Relaxed structures from a DFT study of the reaction H* + H* → H2(g) (recombinative desorption) at facing atoms of two dimer rows (Ge-H and Ge-H) on otherwise clean Si(001)-2×1

They can include metastable forms and reference structures, such as a clean host or a free molecule. Learned potentials proposed many of the starting structures, and made any amorphous part.

A slab (Ge2H34Si110), relaxed in r2SCAN+rVV10 with the first 64 atoms held:
146
Lattice="15.3748 0 0 0 15.3748 0 0 0 22.5" pbc="T T F"
H 1.922 0.789 6
H 5.766 0.789 6
H 9.609 0.789 6
H 13.453 0.789 6
H 1.922 3.055 6
H 5.766 3.055 6
H 9.609 3.055 6
H 13.453 3.055 6
H 1.922 4.633 6
H 5.766 4.633 6
H 9.609 4.633 6
H 13.453 4.633 6
H 1.922 6.899 6
H 5.766 6.899 6
H 9.609 6.899 6
H 13.453 6.899 6
H 1.922 8.476 6
H 5.766 8.476 6
H 9.609 8.476 6
H 13.453 8.476 6
H 1.922 10.742 6
H 5.766 10.742 6
H 9.609 10.742 6
H 13.453 10.742 6
H 1.922 12.32 6
H 5.766 12.32 6
H 9.609 12.32 6
H 13.453 12.32 6
H 1.922 14.586 6
H 5.766 14.586 6
H 9.609 14.586 6
H 13.453 14.586 6
Si 1.922 1.922 6.968
Si 5.766 1.922 6.968
Si 9.609 1.922 6.968
Si 13.453 1.922 6.968
Si 1.922 5.766 6.968
Si 5.766 5.766 6.968
Si 9.609 5.766 6.968
Si 13.453 5.766 6.968
Si 1.922 9.609 6.968
Si 5.766 9.609 6.968
Si 9.609 9.609 6.968
Si 13.453 9.609 6.968
Si 1.922 13.453 6.968
Si 5.766 13.453 6.968
Si 9.609 13.453 6.968
Si 13.453 13.453 6.968
Si 0 1.922 8.327
Si 3.844 1.922 8.327
Si 7.687 1.922 8.327
Si 11.531 1.922 8.327
Si 0 5.766 8.327
Si 3.844 5.766 8.327
Si 7.687 5.766 8.327
Si 11.531 5.766 8.327
Si 0 9.609 8.327
Si 3.844 9.609 8.327
Si 7.687 9.609 8.327
Si 11.531 9.609 8.327
Si 0 13.453 8.327
Si 3.844 13.453 8.327
Si 7.687 13.453 8.327
Si 11.531 13.453 8.327
Si 3.915 0 9.679
Si 7.674 0 9.678
Si 11.59 0 9.679
Si 15.356 0 9.69
Si 3.865 3.847 9.692
Si 7.641 3.841 9.679
Si 11.537 3.841 9.681
Si 15.308 3.845 9.686
Si 3.917 7.687 9.682
Si 7.685 7.687 9.687
Si 11.581 7.687 9.682
Si 15.342 7.687 9.682
Si 3.866 11.528 9.692
Si 7.642 11.533 9.68
Si 11.537 11.534 9.682
Si 15.308 11.53 9.686
Si 1.962 0 10.937
Si 9.636 0 10.936
Si 1.947 7.687 10.918
Si 1.887 3.846 10.954
Si 9.584 3.856 10.959
Si 9.641 7.687 10.963
Si 1.888 11.528 10.953
Si 9.585 11.518 10.96
Si 5.8 0 11.136
Si 13.474 0 11.142
Si 5.755 3.838 11.131
Si 13.413 3.836 11.132
Si 5.804 7.688 11.14
Si 13.466 7.688 11.139
Si 5.755 11.537 11.131
Si 13.413 11.539 11.132
Si 1.926 1.92 12.28
Si 9.61 1.917 12.261
Si 1.92 5.792 12.27
Si 9.596 5.765 12.29
Si 1.921 9.583 12.27
Si 9.597 9.608 12.292
Si 1.926 13.454 12.279
Si 9.611 13.458 12.26
Si 5.789 1.919 12.543
Si 5.844 5.753 12.534
Si 13.396 5.755 12.532
Si 5.844 9.622 12.535
Si 13.396 9.621 12.531
Si 5.788 13.456 12.544
Si 13.426 1.92 12.551
Si 13.426 13.455 12.551
Si 3.798 5.764 13.732
Si 3.798 9.613 13.733
Si 3.765 1.793 13.805
Si 11.403 1.819 13.81
Si 0.088 2.012 13.795
Si 7.806 2.028 13.805
Si 0.05 5.635 13.772
Si 7.838 5.705 13.823
Si 11.404 5.894 13.832
Si 11.405 9.481 13.833
Si 0.05 9.738 13.77
Si 7.838 9.667 13.823
Si 7.806 13.346 13.805
Si 0.089 13.362 13.793
Si 3.764 13.583 13.805
Si 11.403 13.557 13.809
Si 0.997 0 14.541
Si 8.678 -0.001 14.536
Si 2.844 3.792 14.526
Si 10.525 3.861 14.53
Si 10.525 11.514 14.53
Si 2.843 11.584 14.525
Si 0.747 7.687 14.564
Ge 3.136 7.688 14.996
Ge 8.442 7.687 15.046
Si 0.62 3.836 15.236
Si 8.305 3.85 15.238
Si 0.619 11.538 15.235
Si 8.305 11.523 15.236
Si 3.226 0 15.275
Si 10.898 0 15.268
Si 10.925 7.687 15.33
H 7.766 7.687 16.431
H 3.503 7.687 16.482

A slab (Ge2H34Si110), relaxed in r2SCAN+rVV10 with the first 64 atoms held:
146
Lattice="15.3748 0 0 0 15.3748 0 0 0 25" pbc="T T F"
H 1.922 0.789 6
H 5.766 0.789 6
H 9.609 0.789 6
H 13.453 0.789 6
H 1.922 3.055 6
H 5.766 3.055 6
H 9.609 3.055 6
H 13.453 3.055 6
H 1.922 4.633 6
H 5.766 4.633 6
H 9.609 4.633 6
H 13.453 4.633 6
H 1.922 6.899 6
H 5.766 6.899 6
H 9.609 6.899 6
H 13.453 6.899 6
H 1.922 8.476 6
H 5.766 8.476 6
H 9.609 8.476 6
H 13.453 8.476 6
H 1.922 10.742 6
H 5.766 10.742 6
H 9.609 10.742 6
H 13.453 10.742 6
H 1.922 12.32 6
H 5.766 12.32 6
H 9.609 12.32 6
H 13.453 12.32 6
H 1.922 14.586 6
H 5.766 14.586 6
H 9.609 14.586 6
H 13.453 14.586 6
Si 1.922 1.922 6.968
Si 5.766 1.922 6.968
Si 9.609 1.922 6.968
Si 13.453 1.922 6.968
Si 1.922 5.766 6.968
Si 5.766 5.766 6.968
Si 9.609 5.766 6.968
Si 13.453 5.766 6.968
Si 1.922 9.609 6.968
Si 5.766 9.609 6.968
Si 9.609 9.609 6.968
Si 13.453 9.609 6.968
Si 1.922 13.453 6.968
Si 5.766 13.453 6.968
Si 9.609 13.453 6.968
Si 13.453 13.453 6.968
Si 0 1.922 8.327
Si 3.844 1.922 8.327
Si 7.687 1.922 8.327
Si 11.531 1.922 8.327
Si 0 5.766 8.327
Si 3.844 5.766 8.327
Si 7.687 5.766 8.327
Si 11.531 5.766 8.327
Si 0 9.609 8.327
Si 3.844 9.609 8.327
Si 7.687 9.609 8.327
Si 11.531 9.609 8.327
Si 0 13.453 8.327
Si 3.844 13.453 8.327
Si 7.687 13.453 8.327
Si 11.531 13.453 8.327
Si 3.915 0 9.68
Si 7.673 0 9.68
Si 11.59 0 9.678
Si 15.356 0 9.689
Si 3.867 3.847 9.693
Si 7.641 3.842 9.681
Si 11.536 3.841 9.681
Si 15.309 3.845 9.686
Si 3.917 7.687 9.681
Si 7.682 7.687 9.686
Si 11.581 7.687 9.681
Si 15.342 7.687 9.681
Si 3.867 11.528 9.693
Si 7.641 11.533 9.681
Si 11.536 11.534 9.681
Si 15.309 11.53 9.686
Si 1.961 0 10.936
Si 9.637 0 10.936
Si 1.947 7.687 10.917
Si 1.889 3.846 10.953
Si 9.585 3.855 10.962
Si 9.64 7.687 10.959
Si 1.889 11.528 10.953
Si 9.585 11.519 10.962
Si 5.799 0 11.138
Si 13.474 0 11.14
Si 5.755 3.837 11.133
Si 13.413 3.837 11.13
Si 5.802 7.687 11.141
Si 13.466 7.688 11.137
Si 5.755 11.538 11.134
Si 13.413 11.539 11.13
Si 1.924 1.92 12.278
Si 9.614 1.917 12.262
Si 1.92 5.792 12.269
Si 9.597 5.769 12.289
Si 1.92 9.583 12.269
Si 9.596 9.606 12.29
Si 1.924 13.455 12.278
Si 9.614 13.458 12.261
Si 5.786 1.918 12.547
Si 13.426 1.921 12.546
Si 5.841 5.755 12.536
Si 13.396 5.755 12.53
Si 5.841 9.62 12.536
Si 13.395 9.621 12.529
Si 5.786 13.457 12.547
Si 13.426 13.455 12.547
Si 3.796 5.764 13.736
Si 3.796 9.612 13.736
Si 3.76 1.793 13.805
Si 11.408 1.82 13.811
Si 0.086 2.013 13.792
Si 7.806 2.023 13.805
Si 0.049 5.636 13.769
Si 7.839 5.71 13.823
Si 11.405 5.898 13.83
Si 11.405 9.478 13.83
Si 0.049 9.736 13.769
Si 7.838 9.664 13.823
Si 0.087 13.36 13.791
Si 7.807 13.351 13.804
Si 3.759 13.584 13.806
Si 11.407 13.557 13.81
Si 0.986 -0.001 14.546
Si 8.69 0 14.535
Si 2.839 3.793 14.528
Si 10.527 3.862 14.526
Si 10.526 11.515 14.525
Si 2.839 11.583 14.528
Si 0.746 7.686 14.566
Ge 3.135 7.688 15
Ge 8.448 7.687 15.051
Si 0.613 3.837 15.235
Si 8.308 3.851 15.23
Si 0.613 11.536 15.234
Si 8.309 11.524 15.229
Si 3.216 0.001 15.277
Si 10.91 0.001 15.271
Si 10.934 7.688 15.337
H 7.764 7.686 16.433
H 3.504 7.688 16.485

A slab (Ge2H32Si110), relaxed in r2SCAN+rVV10 with the first 64 atoms held:
144
Lattice="15.3748 0 0 0 15.3748 0 0 0 25" pbc="T T F"
H 1.922 0.789 6
H 5.766 0.789 6
H 9.609 0.789 6
H 13.453 0.789 6
H 1.922 3.055 6
H 5.766 3.055 6
H 9.609 3.055 6
H 13.453 3.055 6
H 1.922 4.633 6
H 5.766 4.633 6
H 9.609 4.633 6
H 13.453 4.633 6
H 1.922 6.899 6
H 5.766 6.899 6
H 9.609 6.899 6
H 13.453 6.899 6
H 1.922 8.476 6
H 5.766 8.476 6
H 9.609 8.476 6
H 13.453 8.476 6
H 1.922 10.742 6
H 5.766 10.742 6
H 9.609 10.742 6
H 13.453 10.742 6
H 1.922 12.32 6
H 5.766 12.32 6
H 9.609 12.32 6
H 13.453 12.32 6
H 1.922 14.586 6
H 5.766 14.586 6
H 9.609 14.586 6
H 13.453 14.586 6
Si 1.922 1.922 6.968
Si 5.766 1.922 6.968
Si 9.609 1.922 6.968
Si 13.453 1.922 6.968
Si 1.922 5.766 6.968
Si 5.766 5.766 6.968
Si 9.609 5.766 6.968
Si 13.453 5.766 6.968
Si 1.922 9.609 6.968
Si 5.766 9.609 6.968
Si 9.609 9.609 6.968
Si 13.453 9.609 6.968
Si 1.922 13.453 6.968
Si 5.766 13.453 6.968
Si 9.609 13.453 6.968
Si 13.453 13.453 6.968
Si 0 1.922 8.327
Si 3.844 1.922 8.327
Si 7.687 1.922 8.327
Si 11.531 1.922 8.327
Si 0 5.766 8.327
Si 3.844 5.766 8.327
Si 7.687 5.766 8.327
Si 11.531 5.766 8.327
Si 0 9.609 8.327
Si 3.844 9.609 8.327
Si 7.687 9.609 8.327
Si 11.531 9.609 8.327
Si 0 13.453 8.327
Si 3.844 13.453 8.327
Si 7.687 13.453 8.327
Si 11.531 13.453 8.327
Si 3.907 0 9.68
Si 7.673 0 9.688
Si 11.594 0 9.681
Si 15.357 0 9.689
Si 3.868 3.843 9.685
Si 7.637 3.843 9.684
Si 11.551 3.84 9.681
Si 15.324 3.842 9.682
Si 3.892 7.687 9.687
Si 7.653 7.687 9.68
Si 11.579 7.687 9.682
Si 15.353 7.687 9.685
Si 3.868 11.532 9.685
Si 7.637 11.532 9.684
Si 11.551 11.534 9.681
Si 15.324 11.533 9.682
Si 1.955 0 10.942
Si 9.644 0 10.944
Si 1.903 3.845 10.948
Si 9.618 7.688 10.936
Si 1.903 11.529 10.948
Si 9.594 3.842 10.951
Si 1.937 7.687 10.955
Si 9.594 11.532 10.95
Si 5.79 0 11.141
Si 13.475 0.001 11.144
Si 5.748 3.84 11.138
Si 13.43 3.832 11.129
Si 5.775 7.688 11.144
Si 13.466 7.687 11.134
Si 5.748 11.535 11.138
Si 13.43 11.543 11.128
Si 1.92 1.92 12.271
Si 9.607 1.918 12.279
Si 1.887 5.767 12.277
Si 9.541 5.772 12.267
Si 1.887 9.608 12.277
Si 9.541 9.603 12.268
Si 1.92 13.454 12.27
Si 9.608 13.457 12.278
Si 5.801 5.758 12.545
Si 13.469 5.754 12.526
Si 5.801 9.617 12.546
Si 13.469 9.621 12.525
Si 5.759 1.919 12.55
Si 13.445 1.922 12.554
Si 5.759 13.455 12.551
Si 13.445 13.454 12.553
Si 3.735 1.796 13.813
Si 11.421 1.806 13.822
Si 0.1 2.022 13.803
Si 7.783 2.02 13.806
Si 0.101 5.666 13.804
Si 3.756 5.762 13.755
Si 7.804 5.758 13.836
Si 11.437 5.766 13.765
Si 3.756 9.615 13.756
Si 7.804 9.615 13.837
Si 11.436 9.607 13.763
Si 0.1 9.709 13.803
Si 0.1 13.352 13.802
Si 7.784 13.353 13.806
Si 3.734 13.579 13.814
Si 11.421 13.57 13.82
Si 0.987 0 14.537
Si 8.675 0 14.54
Si 2.809 3.793 14.541
Si 10.446 3.8 14.531
Si 10.363 7.687 14.544
Si 2.801 11.583 14.537
Si 10.447 11.574 14.527
Si 0.627 7.688 14.862
Ge 3.01 7.689 14.963
Si 8.244 3.866 15.229
Si 8.247 11.508 15.229
Si 3.208 0 15.278
Si 10.899 0 15.281
Si 0.592 3.837 15.256
Ge 8.119 7.687 15.345
Si 0.586 11.537 15.258

A slab (Ge2H36Si110), relaxed in r2SCAN+rVV10 with the first 64 atoms held:
148
Lattice="15.3748 0 0 0 15.3748 0 0 0 25" pbc="T T F"
H 1.922 0.789 6
H 5.766 0.789 6
H 9.609 0.789 6
H 13.453 0.789 6
H 1.922 3.055 6
H 5.766 3.055 6
H 9.609 3.055 6
H 13.453 3.055 6
H 1.922 4.633 6
H 5.766 4.633 6
H 9.609 4.633 6
H 13.453 4.633 6
H 1.922 6.899 6
H 5.766 6.899 6
H 9.609 6.899 6
H 13.453 6.899 6
H 1.922 8.476 6
H 5.766 8.476 6
H 9.609 8.476 6
H 13.453 8.476 6
H 1.922 10.742 6
H 5.766 10.742 6
H 9.609 10.742 6
H 13.453 10.742 6
H 1.922 12.32 6
H 5.766 12.32 6
H 9.609 12.32 6
H 13.453 12.32 6
H 1.922 14.586 6
H 5.766 14.586 6
H 9.609 14.586 6
H 13.453 14.586 6
Si 1.922 1.922 6.968
Si 5.766 1.922 6.968
Si 9.609 1.922 6.968
Si 13.453 1.922 6.968
Si 1.922 5.766 6.968
Si 5.766 5.766 6.968
Si 9.609 5.766 6.968
Si 13.453 5.766 6.968
Si 1.922 9.609 6.968
Si 5.766 9.609 6.968
Si 9.609 9.609 6.968
Si 13.453 9.609 6.968
Si 1.922 13.453 6.968
Si 5.766 13.453 6.968
Si 9.609 13.453 6.968
Si 13.453 13.453 6.968
Si 0 1.922 8.327
Si 3.844 1.922 8.327
Si 7.687 1.922 8.327
Si 11.531 1.922 8.327
Si 0 5.766 8.327
Si 3.844 5.766 8.327
Si 7.687 5.766 8.327
Si 11.531 5.766 8.327
Si 0 9.609 8.327
Si 3.844 9.609 8.327
Si 7.687 9.609 8.327
Si 11.531 9.609 8.327
Si 0 13.453 8.327
Si 3.844 13.453 8.327
Si 7.687 13.453 8.327
Si 11.531 13.453 8.327
Si 3.907 0 9.68
Si 7.673 0 9.687
Si 11.596 0 9.682
Si 15.359 0 9.689
Si 3.86 3.842 9.686
Si 7.635 3.842 9.685
Si 11.55 3.841 9.686
Si 15.321 3.842 9.685
Si 3.9 7.687 9.679
Si 7.66 7.687 9.679
Si 11.586 7.687 9.679
Si 15.347 7.687 9.679
Si 3.86 11.533 9.686
Si 7.635 11.532 9.685
Si 11.55 11.533 9.686
Si 15.321 11.533 9.685
Si 1.956 0 10.943
Si 9.644 0 10.942
Si 1.94 7.688 10.928
Si 9.626 7.687 10.929
Si 1.898 3.848 10.957
Si 9.589 3.847 10.955
Si 1.898 11.527 10.957
Si 9.589 11.527 10.955
Si 5.791 0 11.141
Si 13.479 0 11.146
Si 5.742 3.837 11.132
Si 13.43 3.836 11.135
Si 5.782 7.688 11.138
Si 13.468 7.688 11.137
Si 5.742 11.538 11.133
Si 13.43 11.539 11.135
Si 1.922 1.919 12.279
Si 9.606 1.918 12.276
Si 1.889 5.779 12.261
Si 9.575 5.777 12.262
Si 1.888 9.596 12.262
Si 9.575 9.597 12.262
Si 1.922 13.456 12.278
Si 9.607 13.456 12.275
Si 5.782 5.755 12.535
Si 13.468 5.756 12.535
Si 5.781 9.62 12.535
Si 13.467 9.619 12.534
Si 5.758 1.919 12.55
Si 13.447 1.92 12.557
Si 5.758 13.456 12.551
Si 13.447 13.455 12.557
Si 3.737 5.786 13.748
Si 3.737 9.591 13.748
Si 3.738 1.798 13.821
Si 11.42 1.803 13.818
Si 0.101 2.019 13.811
Si 7.784 2.014 13.805
Si 0.115 5.708 13.796
Si 7.803 5.685 13.792
Si 11.424 5.802 13.753
Si 11.424 9.573 13.753
Si 0.114 9.668 13.796
Si 7.803 9.689 13.793
Si 0.1 13.356 13.81
Si 7.785 13.359 13.804
Si 3.737 13.578 13.82
Si 11.419 13.572 13.818
Si 2.808 3.802 14.535
Si 10.488 3.811 14.533
Si 2.806 11.575 14.534
Si 10.488 11.564 14.533
Si 0.996 0 14.552
Si 8.672 0 14.55
Si 0.609 7.688 14.979
Ge 3.049 7.688 15.043
Ge 8.327 7.687 15.007
Si 10.769 7.688 15.009
Si 8.275 3.848 15.23
Si 0.597 3.86 15.231
Si 0.595 11.516 15.231
Si 8.275 11.526 15.231
Si 3.221 0.001 15.289
Si 10.898 0 15.283
H 0.099 7.687 16.381
H 11.353 7.688 16.38
H 3.647 7.688 16.455
H 7.817 7.687 16.455

A slab (Ge2H34Si110), relaxed in r2SCAN+rVV10 with the first 64 atoms held:
146
Lattice="15.3748 0 0 0 15.3748 0 0 0 25" pbc="T T F"
H 1.922 0.789 6
H 5.766 0.789 6
H 9.609 0.789 6
H 13.453 0.789 6
H 1.922 3.055 6
H 5.766 3.055 6
H 9.609 3.055 6
H 13.453 3.055 6
H 1.922 4.633 6
H 5.766 4.633 6
H 9.609 4.633 6
H 13.453 4.633 6
H 1.922 6.899 6
H 5.766 6.899 6
H 9.609 6.899 6
H 13.453 6.899 6
H 1.922 8.476 6
H 5.766 8.476 6
H 9.609 8.476 6
H 13.453 8.476 6
H 1.922 10.742 6
H 5.766 10.742 6
H 9.609 10.742 6
H 13.453 10.742 6
H 1.922 12.32 6
H 5.766 12.32 6
H 9.609 12.32 6
H 13.453 12.32 6
H 1.922 14.586 6
H 5.766 14.586 6
H 9.609 14.586 6
H 13.453 14.586 6
Si 1.922 1.922 6.968
Si 5.766 1.922 6.968
Si 9.609 1.922 6.968
Si 13.453 1.922 6.968
Si 1.922 5.766 6.968
Si 5.766 5.766 6.968
Si 9.609 5.766 6.968
Si 13.453 5.766 6.968
Si 1.922 9.609 6.968
Si 5.766 9.609 6.968
Si 9.609 9.609 6.968
Si 13.453 9.609 6.968
Si 1.922 13.453 6.968
Si 5.766 13.453 6.968
Si 9.609 13.453 6.968
Si 13.453 13.453 6.968
Si 0 1.922 8.327
Si 3.844 1.922 8.327
Si 7.687 1.922 8.327
Si 11.531 1.922 8.327
Si 0 5.766 8.327
Si 3.844 5.766 8.327
Si 7.687 5.766 8.327
Si 11.531 5.766 8.327
Si 0 9.609 8.327
Si 3.844 9.609 8.327
Si 7.687 9.609 8.327
Si 11.531 9.609 8.327
Si 0 13.453 8.327
Si 3.844 13.453 8.327
Si 7.687 13.453 8.327
Si 11.531 13.453 8.327
Si 3.909 0 9.679
Si 7.672 0 9.686
Si 11.595 0 9.681
Si 15.359 0 9.688
Si 3.86 3.842 9.685
Si 7.635 3.843 9.683
Si 11.548 3.842 9.686
Si 15.324 3.842 9.686
Si 3.897 7.687 9.683
Si 7.663 7.687 9.683
Si 11.584 7.687 9.681
Si 15.348 7.687 9.68
Si 3.86 11.533 9.684
Si 7.635 11.532 9.683
Si 11.548 11.533 9.686
Si 15.323 11.533 9.686
Si 1.957 0 10.939
Si 9.642 0 10.94
Si 1.937 7.687 10.937
Si 9.629 7.687 10.941
Si 1.9 3.846 10.96
Si 9.588 3.848 10.955
Si 1.9 11.528 10.959
Si 9.587 11.527 10.956
Si 5.792 0 11.139
Si 13.478 0 11.143
Si 5.742 3.835 11.127
Si 13.43 3.833 11.133
Si 5.783 7.688 11.14
Si 13.469 7.688 11.135
Si 5.742 11.54 11.127
Si 13.43 11.542 11.133
Si 1.926 1.916 12.276
Si 9.607 1.918 12.273
Si 1.892 5.779 12.27
Si 9.572 5.776 12.272
Si 1.893 9.596 12.271
Si 9.572 9.599 12.273
Si 1.925 13.458 12.274
Si 9.607 13.457 12.273
Si 5.76 1.92 12.547
Si 5.782 5.75 12.531
Si 13.467 5.755 12.529
Si 5.781 9.626 12.531
Si 13.467 9.62 12.529
Si 5.76 13.455 12.548
Si 13.447 1.918 12.555
Si 13.447 13.457 12.555
Si 3.744 5.779 13.75
Si 3.742 1.795 13.817
Si 11.419 1.804 13.816
Si 0.103 2.012 13.805
Si 7.784 2.018 13.8
Si 0.104 5.695 13.796
Si 7.795 5.676 13.795
Si 11.436 5.798 13.762
Si 3.744 9.598 13.75
Si 11.436 9.578 13.762
Si 0.104 9.68 13.796
Si 7.795 9.698 13.795
Si 0.103 13.362 13.803
Si 7.784 13.355 13.8
Si 3.74 13.581 13.816
Si 11.418 13.572 13.815
Si 1.009 -0.001 14.547
Si 8.665 -0.001 14.543
Si 2.813 3.796 14.53
Si 10.491 3.812 14.536
Si 2.811 11.58 14.529
Si 10.49 11.564 14.536
Si 0.626 7.688 14.916
Ge 3.054 7.688 15.038
Ge 8.301 7.687 15.002
Si 10.745 7.688 14.963
Si 0.601 3.848 15.224
Si 8.275 3.844 15.236
Si 0.599 11.527 15.226
Si 8.275 11.53 15.237
Si 3.234 0 15.292
Si 10.888 0 15.276
H 3.637 7.688 16.455
H 7.806 7.687 16.455
